Relaxed surfaces of Mg2ZrN2 (P-3m1)

Miller indices refer to the conventional cell with roughly a = 3.2 Å, c = 7.8 Å. A slab's termination, or an adsorbate's site, needn't be the most stable one. Unless it was free, the lattice is the bulk crystal's, which may come from another functional.

A (0001) slab (2 Mg, 2 N and 1 Zr atoms), relaxed in RPBE:
5
Lattice="3.1897 0 0 -1.5948 2.7623 0 0 0 20.098" pbc="T T F"
Mg 1.595 0.921 7.499
N 0 1.842 8.718
Zr 0 0 10.049
N 1.595 0.921 11.38
Mg 0 1.842 12.599

A (0001) slab with N added as an adsorbate (6 Mg, 7 N and 3 Zr atoms), relaxed in RPBE with the first 9 atoms held:
16
Lattice="0 5.5247 0 -4.7845 2.7623 0 0 0 20.098" pbc="T T F"
Mg -1.595 0.921 6.249
Mg -3.19 3.683 6.249
Mg 0 3.683 6.249
N -3.19 1.842 7.468
N 0 1.842 7.468
N -1.595 4.604 7.468
Zr 0 0 8.799
Zr -1.595 2.762 8.799
Zr -3.19 5.525 8.799
N -1.595 0.921 9.892
N -3.19 3.683 10.233
N 0 3.683 10.233
Mg -3.083 1.78 11.375
Mg -0.107 1.78 11.375
Mg -1.595 4.727 11.375
N -1.595 0.921 12.467

A (0001) slab with N added as an adsorbate (6 Mg, 7 N and 3 Zr atoms), relaxed in RPBE with the first 9 atoms held:
16
Lattice="0 5.5247 0 -4.7845 2.7623 0 0 0 20.098" pbc="T T F"
Mg -1.595 0.921 6.249
Mg -3.19 3.683 6.249
Mg 0 3.683 6.249
N -3.19 1.842 7.468
N 0 1.842 7.468
N -1.595 4.604 7.468
Zr 0 0 8.799
Zr -1.595 2.762 8.799
Zr -3.19 5.525 8.799
N -1.656 0.956 10.069
N -3.129 3.718 10.068
N -4.784 6.376 10.068
Mg -3.331 1.923 11.357
Mg -4.784 4.438 11.359
Mg -1.451 4.686 11.359
N -4.782 2.761 12.461
